Relaxed structures: R-3m PdCoO2(01-12) on P213 CoSi(110)

3 cells of PdCoO2(01-12) on 2 of CoSi(110), with [01-1-1] along [1-10]; the film is strained by +3.6% and +0.9% in the plane and −1.7% along its normal. The learned potential PET-MAD placed the film on the substrate, for up to three pairs of terminations. DFT then relaxed up to 6 Å on each side of the interface, with the rest of the substrate held and the rest of the film rigid, and the same atoms of each slab alone.

The strained slab of R-3m PdCoO2(01-12) alone (15 Co, 30 O and 15 Pd atoms), relaxed in r2SCAN+rVV10:
60
Lattice="0 6.1884 0 -8.7518 0 0 0 0 24" pbc="T T F"
O -8.56 4.365 6.928
O -5.642 4.365 6.928
O -2.725 4.366 6.928
Co -7.101 5.417 7.422
Co -4.184 5.418 7.422
Co -1.266 5.417 7.422
Pd -8.56 2.465 7.454
Pd -5.643 2.465 7.454
Pd -2.725 2.465 7.454
O -8.56 0.453 7.833
O -5.643 0.453 7.833
O -2.725 0.452 7.833
O -7.101 5.075 9.223
O -4.184 5.075 9.224
O -1.267 5.075 9.224
Co -8.56 0.032 9.68
Co -5.643 0.032 9.68
Co -2.725 0.032 9.68
Pd -7.101 3.126 9.715
Pd -4.184 3.126 9.715
Pd -1.267 3.126 9.715
O -7.101 1.174 10.175
O -4.184 1.173 10.175
O -1.267 1.173 10.175
O -8.56 5.759 11.516
O -5.643 5.759 11.516
O -2.726 5.759 11.516
Co -7.101 0.711 12
Co -4.184 0.711 12
Co -1.267 0.711 12
Pd -8.56 3.806 12.003
Pd -5.643 3.806 12.003
Pd -2.726 3.806 12.003
O -8.559 1.847 12.489
O -5.641 1.847 12.489
O -2.724 1.847 12.489
O -7.1 0.248 13.826
O -4.183 0.248 13.826
O -1.266 0.248 13.826
Co -8.56 1.386 14.322
Co -5.643 1.386 14.322
Co -2.725 1.386 14.322
Pd -7.101 4.481 14.287
Pd -4.183 4.481 14.287
Pd -1.266 4.481 14.287
O -7.101 2.524 14.78
O -4.183 2.524 14.78
O -1.266 2.524 14.78
O -8.557 0.962 16.189
O -5.64 0.962 16.189
O -2.722 0.962 16.189
Pd -8.559 5.134 16.541
Pd -5.641 5.134 16.541
Pd -2.724 5.134 16.541
Co -7.099 2.188 16.58
Co -4.182 2.188 16.58
Co -1.265 2.188 16.58
O -8.559 3.235 17.069
O -5.641 3.235 17.069
O -2.724 3.235 17.069
